Relaxed structures from a DFT study of these cases:
- Ge on Ga's site with added H near the interface of amorphous HfO2 on amorphous InGa3Zn2O8
- Ge on Ga's site near the interface of amorphous HfO2 on amorphous InGa3Zn2O8

They can include metastable forms and reference structures, such as a clean host or a free molecule. Learned potentials proposed many of the starting structures, and made any amorphous part.

A periodic cell (Ga29GeHHf40In10O160Zn20, charge +2), relaxed in r2SCAN:
261
Lattice="11 0 0 0 11 0 0 0 25.96" pbc="T T T"
O 6.29 8.402 0
Ga 0.867 4.855 0.19
O 0.633 1.339 0.368
Ga 1.815 9.367 0.541
O 4.52 5.745 0.723
O 4.279 10.988 0.655
O 0.529 8.069 0.826
O 10.275 5.84 0.95
O 3.448 8.459 0.905
Zn 4.768 1.889 0.972
In 9.744 2.432 1.08
O 7.7 9.963 1.322
Zn 7.283 0.85 1.711
O 1.832 5.51 1.682
O 7.186 5.861 1.701
Zn 7.085 7.968 1.773
In 9.793 9.812 1.819
O 1.046 10.372 1.936
Ga 1.41 1.293 2.118
O 6.22 2.614 2.126
Zn 5.71 4.572 2.051
Ga 4.503 9.765 2.082
O 3.163 2.023 2.173
Ga 0.513 6.782 2.271
O 9.039 7.785 2.325
O 0.601 3.031 2.381
In 3.471 6.761 2.444
O 9.346 0.856 2.465
O 8.91 3.719 2.543
Ga 8.907 5.605 2.504
Zn 2.63 3.837 2.691
O 5.236 8.066 2.849
O 5.776 0.046 2.982
O 1.715 7.853 3.171
O 4.249 4.882 3.366
O 3.356 10.152 3.48
Zn 7.552 2.866 3.588
O 10.595 5.799 3.562
Zn 4.06 1.001 3.682
Ga 1.516 9.663 3.725
Ga 0.171 4.069 3.878
O 10.321 9.628 3.996
O 1.183 0.747 4.07
O 8.182 6.04 4.273
In 10.092 0.788 4.486
In 9.072 7.936 4.475
Ga 6.749 10.61 4.456
O 1.902 4.258 4.58
Ga 5.457 7.842 4.695
O 7.105 8.847 4.7
O 8.031 0.918 4.942
O 3.49 6.88 4.857
O 10.243 2.949 5.016
O 6.632 3.511 5.103
Ga 3.484 5.028 5.148
O 3.699 1.942 5.261
Ga 7.218 5.161 5.507
O 1.648 9.335 5.605
O 5.889 6.389 5.707
O 5.884 0.177 5.991
In 1.923 1.224 6.013
Zn 5.075 2.873 6.139
Ga 2.767 8.01 6.087
O 4.583 8.647 6.358
O 9.743 7.884 6.463
O 10.821 0.312 6.561
Zn 0.017 9.314 6.646
Ga 7.455 1.051 6.748
Ga 10.457 3.352 6.781
O 4.08 4.495 6.845
Ga 4.752 10.33 7.122
O 7.948 5.155 7.237
O 1.074 2.638 7.321
O 10.551 5.113 7.263
O 3.067 0.022 7.423
Zn 5.668 7.192 7.398
O 6.3 2.268 7.557
O 9.093 2.28 7.555
Ga 9.149 6.551 7.562
O 2.06 7.369 7.67
O 8.311 10.713 7.807
Zn 1.049 5.752 8.128
Ga 9.927 0.605 8.194
O 7.41 7.574 8.266
In 7.68 3.565 8.596
O 0.418 9.801 8.664
O 5.775 10.319 8.656
Ga 4.218 4.625 8.764
Ga 7.467 9.357 8.849
O 4.569 6.607 8.886
Ga 2.216 10.341 8.906
Zn 1.76 2.642 9.046
Zn 5.455 1.494 9.151
O 3.771 2.844 9.186
O 10.175 6.811 9.226
Ga 2.866 7.362 9.398
O 6.043 4.564 9.618
O 2.378 5.434 9.573
O 3.458 9.152 9.592
O 1.971 0.785 9.993
O 9.906 0.943 10.033
O 7.206 2.013 10.03
Ga 10.757 8.707 10.028
In 6.334 6.598 10.186
O 8.965 9.235 10.159
O 8.95 4.174 10.312
O 6.462 8.761 10.517
Ge 9.563 5.806 10.584
O 1.355 7.812 10.56
Ga 4.9 9.861 10.645
O 0.989 3.213 10.716
O 4.894 0.693 10.796
Ga 8.312 0.901 11.004
Zn 0.498 0.446 11.133
In 3.36 1.965 11.235
O 8.227 6.717 11.199
Ga 1.814 4.793 11.373
Zn 7.042 3.37 11.452
O 3.488 4.001 11.71
O 10.906 5.463 11.654
Ga 7.947 8.816 11.718
O 5.092 6.674 11.867
O 0.129 9.591 11.866
In 10.209 3.123 12.038
O 7.705 10.644 12.217
Ga 1.288 8.071 12.427
O 4.578 9.398 12.393
O 8.284 2.111 12.455
Ga 4.675 5.065 12.532
O 10.914 1.264 12.781
O 2.093 6.3 12.796
O 2.743 0.935 12.925
O 6.2 4.12 12.903
H 9.817 7.673 13.027
Zn 5.71 8.05 13.19
O 1.197 3.714 13.294
O 10.69 7.5 13.405
O 7.694 8.06 13.373
Zn 10.375 10.419 13.475
Zn 3.503 10.249 13.637
O 9.654 4.263 13.752
Hf 0.266 5.496 13.88
O 2.15 8.618 14.026
Hf 7.352 0.803 14.092
Hf 1.458 1.903 14.113
O 4.325 5.242 14.392
O 5.639 2.037 14.678
Zn 8.325 6.8 14.732
Hf 3.204 6.939 14.746
O 8.908 10.69 14.707
Hf 5.828 4.035 14.998
O 4.956 7.935 14.966
O 0.577 10.945 15.067
O 8.339 2.132 15.326
O 6.105 10.626 15.259
O 7.445 5.114 15.4
O 1.659 5.677 15.365
O 2.868 2.378 15.517
O 3.32 10.552 15.533
O 0.086 2.409 15.596
O 10.08 5.922 15.571
Hf 9.284 3.958 15.831
Hf 9.874 0.864 16.092
Hf 4.566 1.018 16.128
Hf 1.551 9.511 16.174
O 7.817 7.775 16.299
Hf 6.117 8.91 16.493
O 2.676 7.709 16.592
O 10.976 8.138 16.687
O 5.501 4.002 16.969
O -0.001 4.178 17.114
Hf 0.707 6.268 17.108
Hf 1.808 3.059 17.17
O 10.145 10.417 17.477
O 5.933 1.246 17.591
O 8.447 4.36 17.623
O 5.405 7.232 17.58
Hf 9.132 8.525 17.749
O 9.479 1.899 17.844
Hf 6.861 5.729 17.805
O 3.504 1.968 17.898
O 7.504 9.771 17.862
O 2.151 10.129 17.888
O 2.22 4.881 18.02
O 4.923 9.769 17.954
O 1.02 1.768 18.462
Hf 3.648 8.122 18.468
O 8.225 6.905 18.737
Hf 5.296 2.912 18.775
Hf 10.023 3.705 18.921
O 10.732 5.821 18.902
O 1.628 7.55 18.966
Hf 6.411 0.001 19.232
Hf 10.071 0.468 19.23
Hf 2.683 0.545 19.324
O 6.05 4.863 19.377
O 10.125 8.496 19.533
O 3.803 6.526 19.719
O 6.921 2.152 19.771
Hf 1.768 5.664 19.942
O 4.634 0.969 19.981
O 3.226 9.476 20.096
O 8.369 10.852 20.112
O 8.804 4.575 20.231
O 0.766 10.845 20.166
O 0.718 3.919 20.274
O 9.854 2.13 20.436
O 4.224 3.479 20.423
Hf 9.455 6.541 20.464
Hf 0.951 8.823 20.534
O 6.143 9.788 20.926
O 2.358 1.671 21.094
Hf 4.735 5.359 21.191
Hf 7.61 3.279 21.304
O 0.409 6.827 21.263
O 8.063 7.729 21.331
Hf 0.544 2.32 21.537
O 2.639 5.589 21.757
Hf 8.105 9.67 21.813
Hf 4.366 9.074 21.869
O 10.288 9.503 21.927
Hf 4.213 2.044 21.995
O 6.637 4.928 21.966
O 5.299 7.212 22.021
O 2.284 8.456 22.145
O 6.23 2.157 22.491
O 9.137 5.726 22.453
O 4.215 10.993 22.507
O 8.711 2.832 22.935
O 4.249 3.998 22.895
Hf 7.238 6.704 22.947
O 0.474 3.509 23.116
Hf 1.63 6.78 23.088
O 0.438 0.957 23.212
O 7.204 8.735 23.491
O 8.681 10.786 23.491
Hf 10.675 10.173 23.749
Hf 9.648 4.41 23.881
O 3.167 1.741 24.006
O 0.32 8.217 23.963
O 4.279 8.947 24.006
Hf 7.105 2.208 24.406
O 3.105 6.377 24.402
O 0.312 5.806 24.516
O 5.797 5.979 24.457
Hf 3.921 10.885 24.549
O 6.066 0.325 24.679
Hf 1.269 2.2 24.659
O 8.485 6.575 24.721
Hf 4.142 4.494 24.788
O 1.915 10.306 24.939
O 8.024 3.938 25.058
Hf 7.499 9.977 25.153
Hf 4.638 7.474 25.346
O 5.421 3.01 25.396
Hf 10.19 7.372 25.399
O 10.672 3.506 25.519
O 2.33 3.837 25.471
O 9.605 9.429 25.507
Zn 7.198 5.496 25.801
O 8.206 1.282 25.881

A periodic cell (Ga29GeHHf40In10O160Zn20), relaxed in r2SCAN:
261
Lattice="11 0 0 0 11 0 0 0 25.96" pbc="T T T"
O 6.263 8.39 0.004
Ga 0.854 4.837 0.182
O 0.622 1.323 0.381
Ga 1.794 9.354 0.549
O 4.502 5.731 0.73
O 4.269 10.979 0.661
O 0.485 8.077 0.836
O 10.258 5.827 0.94
O 3.426 8.447 0.906
Zn 4.762 1.877 0.985
In 9.735 2.428 1.094
O 7.684 9.959 1.308
Zn 7.275 0.844 1.705
O 1.815 5.506 1.666
O 7.163 5.848 1.699
Zn 7.063 7.96 1.773
In 9.777 9.801 1.809
O 1.041 10.365 1.942
Ga 1.396 1.284 2.134
O 6.215 2.607 2.128
Zn 5.697 4.559 2.073
Ga 4.485 9.764 2.091
O 3.15 2.016 2.179
Ga 0.491 6.768 2.264
O 9.006 7.773 2.325
O 0.584 3.026 2.376
O 9.328 0.848 2.468
O 8.888 3.716 2.548
Ga 8.879 5.604 2.518
In 3.451 6.757 2.452
Zn 2.615 3.833 2.688
O 5.216 8.068 2.847
O 5.755 0.049 2.982
O 1.695 7.845 3.153
O 4.224 4.893 3.366
O 3.335 10.144 3.488
Zn 7.551 2.84 3.613
O 10.572 5.787 3.551
Zn 4.035 0.994 3.707
Ga 1.489 9.65 3.735
Ga 0.146 4.059 3.88
O 10.293 9.629 3.962
O 1.163 0.741 4.071
O 8.155 6.049 4.273
In 10.073 0.764 4.505
In 9.041 7.951 4.479
Ga 6.722 10.644 4.472
O 1.882 4.261 4.551
Ga 5.422 7.875 4.701
O 7.078 8.878 4.692
O 8.005 0.964 4.933
O 3.45 6.894 4.868
O 10.228 2.925 5.007
O 6.57 3.539 5.066
Ga 3.447 5.043 5.149
O 3.664 1.951 5.271
Ga 7.177 5.173 5.507
O 1.591 9.309 5.598
O 5.859 6.416 5.695
O 5.848 0.238 5.981
In 1.889 1.219 6.027
Ga 2.737 8.017 6.12
Zn 5.046 2.882 6.162
O 4.554 8.691 6.333
O 9.716 7.905 6.442
O 10.809 0.302 6.577
Zn 0.017 9.289 6.746
Ga 7.436 1.109 6.761
Ga 10.438 3.377 6.77
O 4.048 4.508 6.822
O 10.573 5.15 7.124
Ga 4.716 10.376 7.124
O 7.932 5.166 7.215
O 1.044 2.64 7.315
Zn 5.649 7.239 7.384
O 3.001 10.996 7.404
Ga 9.129 6.555 7.537
O 6.313 2.339 7.566
O 9.085 2.326 7.575
O 1.998 7.421 7.696
O 8.301 10.764 7.771
Ga 9.911 0.632 8.213
Zn 0.928 5.82 8.22
O 7.379 7.64 8.204
O 5.777 10.421 8.611
In 7.693 3.65 8.662
Ga 4.172 4.651 8.745
O 0.366 9.773 8.726
O 4.497 6.652 8.832
Ga 7.434 9.411 8.822
Ga 2.165 10.323 8.919
Zn 1.748 2.662 9.026
O 3.751 2.857 9.137
O 10.151 6.746 9.13
Zn 5.483 1.567 9.175
Ga 2.828 7.395 9.426
O 5.972 4.626 9.537
O 3.478 9.187 9.54
O 2.341 5.444 9.578
O 1.952 0.79 9.97
O 9.907 1.02 10.043
O 7.202 2.132 10.088
In 6.223 6.646 10.142
O 8.905 9.344 10.115
Ga 10.702 8.674 10.156
O 8.901 4.355 10.419
O 6.401 8.821 10.461
O 1.41 7.851 10.612
Ge 9.572 6.077 10.736
Ga 4.864 9.909 10.651
O 4.875 0.734 10.778
O 1.107 3.171 10.763
Ga 8.301 0.971 11.007
Zn 0.498 0.503 11.155
In 3.333 2.004 11.196
O 8.008 6.759 11.156
H 10.119 7.533 11.347
Ga 1.851 4.817 11.42
Zn 7.269 3.562 11.541
O 3.55 4.031 11.681
O 10.916 5.334 11.7
Ga 7.912 8.848 11.655
O 5.021 6.708 11.862
O 0.186 9.671 11.895
In 10.271 3.183 12.038
O 7.66 10.724 12.196
O 4.56 9.418 12.385
O 8.37 2.156 12.479
Ga 4.734 5.075 12.526
Ga 1.19 8.067 12.507
O 10.982 1.328 12.841
O 2.096 6.315 12.821
O 2.82 0.965 12.925
O 6.259 4.17 12.97
Zn 5.702 8.069 13.175
O 1.29 3.759 13.321
O 7.625 8.24 13.332
Zn 10.418 10.426 13.483
O 10.697 7.479 13.561
Zn 3.489 10.253 13.632
O 9.713 4.234 13.833
Hf 0.264 5.552 13.913
Hf 7.419 0.814 14.083
Hf 1.571 1.977 14.094
O 2.183 8.633 14.056
O 4.308 5.24 14.376
Zn 8.968 7.538 14.536
O 5.737 2.041 14.688
Hf 3.209 6.93 14.723
O 8.944 10.688 14.712
Hf 5.766 4.032 15.04
O 4.957 7.939 14.963
O 0.564 10.812 15.07
O 8.473 2.143 15.332
O 6.153 10.628 15.269
O 1.686 5.672 15.389
O 3.034 2.454 15.498
O 3.34 10.585 15.536
O 7.348 5.074 15.61
O 0.393 2.226 15.743
O 10.093 5.956 15.662
Hf 9.155 4.091 15.829
Hf 9.953 0.86 16.101
Hf 4.612 1.016 16.108
O 7.974 7.923 16.134
Hf 1.598 9.465 16.15
Hf 6.177 8.872 16.432
O 2.736 7.679 16.606
O 0.024 8.125 16.718
O 5.415 3.933 17.021
O 10.973 4.121 17.082
Hf 0.701 6.218 17.101
Hf 1.834 3 17.154
O 5.495 7.182 17.547
O 10.111 10.39 17.493
O 5.954 1.202 17.609
O 8.445 4.266 17.735
Hf 9.15 8.496 17.74
Hf 6.857 5.62 17.808
O 9.527 1.839 17.878
O 3.503 1.878 17.887
O 4.955 9.703 17.941
O 7.499 9.692 17.91
O 2.16 10.101 17.892
O 2.201 4.826 18.027
Hf 3.701 8.074 18.444
O 1.052 1.779 18.554
O 8.248 6.846 18.672
Hf 5.28 2.838 18.802
Hf 10.061 3.647 18.913
O 10.759 5.767 18.92
O 1.665 7.51 18.987
Hf 10.07 0.417 19.248
Hf 6.409 10.933 19.218
Hf 2.677 0.502 19.315
O 6.081 4.76 19.423
O 10.142 8.441 19.545
O 3.848 6.453 19.681
O 6.92 2.092 19.792
Hf 1.787 5.617 19.931
O 4.63 0.932 19.989
O 3.255 9.418 20.096
O 8.362 10.807 20.12
O 0.775 10.787 20.176
O 0.736 3.896 20.329
O 8.862 4.53 20.282
O 4.185 3.44 20.431
O 9.861 2.08 20.457
Hf 9.465 6.506 20.451
Hf 0.974 8.772 20.514
O 6.135 9.745 20.929
O 2.363 1.599 21.131
Hf 4.744 5.318 21.185
Hf 7.609 3.253 21.28
O 0.409 6.79 21.273
O 8.05 7.686 21.315
Hf 0.558 2.279 21.531
O 2.662 5.59 21.753
Hf 8.097 9.63 21.806
Hf 4.368 9.042 21.867
O 10.265 9.467 21.933
Hf 4.208 2.006 21.998
O 6.641 4.9 21.984
O 5.29 7.177 22.017
O 2.279 8.438 22.154
O 6.225 2.135 22.499
O 9.138 5.731 22.493
O 4.227 10.96 22.521
O 8.705 2.797 22.924
O 4.24 3.965 22.902
Hf 7.23 6.68 22.951
O 0.481 3.466 23.124
Hf 1.624 6.761 23.08
O 0.423 0.927 23.228
O 7.166 8.717 23.476
O 8.66 10.758 23.487
Hf 10.654 10.146 23.741
Hf 9.662 4.357 23.852
O 3.164 1.709 24.018
O 0.323 8.199 23.971
O 4.26 8.916 24.015
Hf 7.098 2.2 24.401
O 3.088 6.349 24.41
O 0.298 5.782 24.509
O 5.779 5.957 24.461
Hf 3.916 10.855 24.557
O 6.062 0.31 24.692
Hf 1.266 2.164 24.668
O 8.435 6.636 24.75
Hf 4.133 4.472 24.787
O 8.018 3.947 25.023
O 1.909 10.294 24.95
Hf 7.483 9.948 25.141
O 5.418 2.997 25.401
Hf 10.175 7.349 25.392
Hf 4.618 7.447 25.356
O 10.662 3.484 25.519
O 2.32 3.811 25.475
O 9.589 9.416 25.5
Zn 7.194 5.487 25.8
O 8.205 1.293 25.881

A periodic cell (Ga29GeHHf40In10O160Zn20), relaxed in r2SCAN:
261
Lattice="11 0 0 0 11 0 0 0 25.96" pbc="T T T"
O 6.277 8.381 0.002
Ga 0.854 4.835 0.198
O 0.622 1.334 0.38
Ga 1.798 9.359 0.556
O 4.504 5.735 0.736
O 4.274 10.993 0.662
O 0.485 8.087 0.838
O 10.268 5.834 0.947
O 3.434 8.457 0.907
Zn 4.769 1.891 0.997
In 9.723 2.447 1.098
O 7.688 9.962 1.31
Zn 7.281 0.857 1.716
O 1.823 5.519 1.673
O 7.168 5.865 1.713
Zn 7.07 7.976 1.781
In 9.779 9.81 1.818
O 1.043 10.381 1.939
Ga 1.398 1.306 2.127
Zn 5.698 4.582 2.091
Ga 4.489 9.784 2.095
O 3.153 2.038 2.179
O 6.216 2.633 2.152
Ga 0.497 6.782 2.268
O 9.009 7.777 2.345
O 0.578 3.049 2.373
O 9.325 0.864 2.464
In 3.455 6.773 2.466
O 8.893 3.738 2.562
Ga 8.878 5.627 2.551
Zn 2.62 3.85 2.699
O 5.221 8.088 2.845
O 5.764 0.071 2.98
O 1.702 7.869 3.148
O 4.224 4.911 3.379
O 3.337 10.176 3.486
Zn 7.543 2.9 3.642
O 10.582 5.811 3.56
Zn 4.045 1.024 3.711
Ga 1.488 9.677 3.729
Ga 0.143 4.078 3.883
O 10.294 9.659 3.962
O 1.165 0.785 4.056
O 8.169 6.059 4.316
In 10.077 0.813 4.498
In 9.045 7.969 4.501
Ga 6.745 10.694 4.475
O 1.881 4.264 4.56
Ga 5.451 7.907 4.692
O 7.089 8.924 4.683
O 8.018 1.026 4.933
O 3.446 6.908 4.877
O 10.228 2.986 5.045
O 6.626 3.592 5.136
Ga 3.439 5.062 5.164
O 3.684 1.997 5.269
Ga 7.229 5.225 5.618
O 1.583 9.342 5.585
O 5.877 6.457 5.702
O 5.864 0.321 5.963
In 1.881 1.302 6.002
Ga 2.732 8.054 6.105
Zn 5.067 2.93 6.177
O 4.551 8.75 6.285
O 10.795 0.368 6.543
O 9.688 7.958 6.456
Zn 10.985 9.349 6.698
Ga 7.464 1.204 6.766
Ga 10.432 3.462 6.811
O 4.049 4.539 6.832
Ga 4.705 10.442 7.054
O 1.03 2.678 7.32
O 10.52 5.202 7.28
O 2.995 0.052 7.372
O 7.911 5.262 7.366
Zn 5.605 7.313 7.361
O 6.325 2.399 7.597
O 9.094 2.396 7.632
Ga 9.127 6.687 7.7
O 2.021 7.516 7.706
O 8.31 10.845 7.781
Ga 9.948 0.683 8.223
O 7.342 7.748 8.183
Zn 0.841 6.012 8.33
O 5.739 10.476 8.559
O 0.345 9.929 8.678
In 7.688 3.669 8.784
Ga 4.156 4.669 8.755
O 4.497 6.693 8.821
Ga 7.395 9.51 8.803
Ga 2.175 10.365 8.88
Zn 1.749 2.676 9.018
Zn 5.47 1.507 9.135
O 3.745 2.851 9.113
O 10.287 7.078 9.121
Ga 2.827 7.432 9.432
O 5.939 4.64 9.564
O 2.352 5.495 9.591
O 3.456 9.222 9.557
O 1.971 0.788 9.994
In 6.273 6.697 10.029
Ga 10.661 8.698 9.975
O 9.951 1.104 10.083
O 7.222 1.938 10.058
O 8.877 9.508 10.128
O 6.363 8.873 10.433
O 1.355 7.907 10.599
Ga 4.821 9.915 10.694
O 4.887 0.735 10.804
O 1.105 3.17 10.75
O 8.601 4.216 10.82
H 10.712 5.957 10.873
O 8.171 6.933 10.89
Ga 8.335 0.769 10.995
Zn 0.522 0.429 11.163
In 3.343 2.013 11.17
Ga 1.886 4.805 11.411
Zn 7.026 3.114 11.61
O 3.601 4.052 11.593
O 10.966 5.363 11.605
Ga 7.885 8.825 11.619
O 5.216 6.671 11.847
O 0.034 9.617 11.842
In 10.222 3.066 11.908
Ge 8.45 5.662 12.108
O 7.583 10.624 12.242
O 4.47 9.356 12.395
O 8.373 1.949 12.521
Ga 4.768 5.072 12.486
Ga 1.153 8.081 12.475
O 2.128 6.364 12.791
O 2.887 1.011 12.945
O 0.074 1.315 12.854
O 6.185 4.022 12.98
O 1.436 3.838 13.245
Zn 5.693 8.077 13.186
O 7.623 8.105 13.272
O 10.626 7.419 13.407
Zn 10.386 10.412 13.473
Zn 3.448 10.25 13.65
O 9.918 4.019 13.828
Hf 0.288 5.528 13.856
Hf 7.425 0.757 14.104
Hf 1.653 2.081 14.053
O 2.122 8.634 14.054
O 4.298 5.264 14.318
Zn 8.967 7.495 14.54
O 5.768 1.986 14.731
Hf 3.188 6.94 14.688
O 8.915 10.62 14.742
O 4.932 7.938 14.959
Hf 5.639 3.967 15.07
O 0.457 10.643 15.085
O 8.527 2.09 15.331
O 1.668 5.674 15.342
O 6.108 10.565 15.28
O 3.148 2.543 15.481
O 7.285 4.976 15.54
O 3.262 10.608 15.538
O 10.061 5.916 15.56
O 0.557 2.062 15.761
Hf 9.109 4.059 15.768
Hf 9.985 0.803 16.096
Hf 4.62 0.955 16.124
O 7.965 7.88 16.133
Hf 1.57 9.419 16.169
Hf 6.166 8.826 16.444
O 2.722 7.65 16.598
O 10.989 8.057 16.72
O 10.959 4.061 17.001
O 5.392 3.924 17.061
Hf 0.67 6.154 17.066
Hf 1.866 2.957 17.155
O 5.482 7.142 17.546
O 10.09 10.351 17.516
O 5.963 1.173 17.622
O 8.447 4.244 17.687
Hf 9.135 8.462 17.749
Hf 6.839 5.576 17.811
O 3.504 1.82 17.876
O 9.556 1.805 17.871
O 7.477 9.647 17.923
O 4.928 9.681 17.922
O 2.135 10.069 17.912
O 2.171 4.808 17.999
Hf 3.681 8.048 18.442
O 1.065 1.777 18.586
O 8.229 6.81 18.672
Hf 5.278 2.8 18.822
Hf 10.065 3.618 18.878
O 10.744 5.731 18.882
O 1.658 7.49 18.991
Hf 6.407 10.905 19.228
Hf 10.067 0.397 19.26
Hf 2.667 0.473 19.328
O 6.09 4.726 19.436
O 10.131 8.401 19.549
O 3.839 6.414 19.666
O 6.922 2.063 19.802
Hf 1.78 5.601 19.921
O 4.625 0.911 19.992
O 3.257 9.391 20.098
O 8.358 10.78 20.121
O 8.854 4.497 20.242
O 0.768 10.761 20.184
O 0.722 3.887 20.318
O 4.172 3.42 20.431
Hf 9.454 6.472 20.439
O 9.851 2.066 20.457
Hf 0.963 8.745 20.515
O 6.132 9.724 20.94
O 2.354 1.583 21.141
Hf 4.735 5.298 21.189
Hf 7.616 3.238 21.281
O 0.403 6.76 21.262
O 8.048 7.662 21.311
Hf 0.55 2.28 21.53
O 2.654 5.57 21.746
Hf 8.099 9.605 21.812
Hf 4.362 9.027 21.874
O 10.261 9.448 21.934
Hf 4.2 1.992 22.008
O 6.636 4.881 21.985
O 5.283 7.159 22.015
O 2.273 8.416 22.151
O 6.218 2.126 22.498
O 9.131 5.694 22.46
O 4.217 10.947 22.523
O 8.696 2.796 22.938
O 4.236 3.958 22.905
Hf 7.23 6.657 22.944
O 0.468 3.467 23.123
Hf 1.621 6.739 23.079
O 0.415 0.923 23.23
O 7.185 8.69 23.485
O 8.659 10.747 23.484
Hf 10.655 10.137 23.741
Hf 9.647 4.367 23.869
O 3.16 1.704 24.018
O 0.326 8.189 23.969
O 4.264 8.91 24.019
Hf 7.093 2.193 24.402
O 3.096 6.346 24.403
O 0.302 5.776 24.512
O 5.786 5.951 24.468
Hf 3.914 10.85 24.561
O 6.061 0.3 24.684
Hf 1.259 2.169 24.664
O 8.467 6.573 24.726
Hf 4.133 4.47 24.792
O 8.012 3.93 25.047
O 1.908 10.29 24.951
Hf 7.485 9.945 25.143
O 5.414 2.992 25.403
Hf 10.181 7.344 25.394
Hf 4.623 7.444 25.363
O 10.659 3.489 25.523
O 2.319 3.813 25.476
O 9.586 9.405 25.497
Zn 7.198 5.482 25.816
O 8.197 1.286 25.885
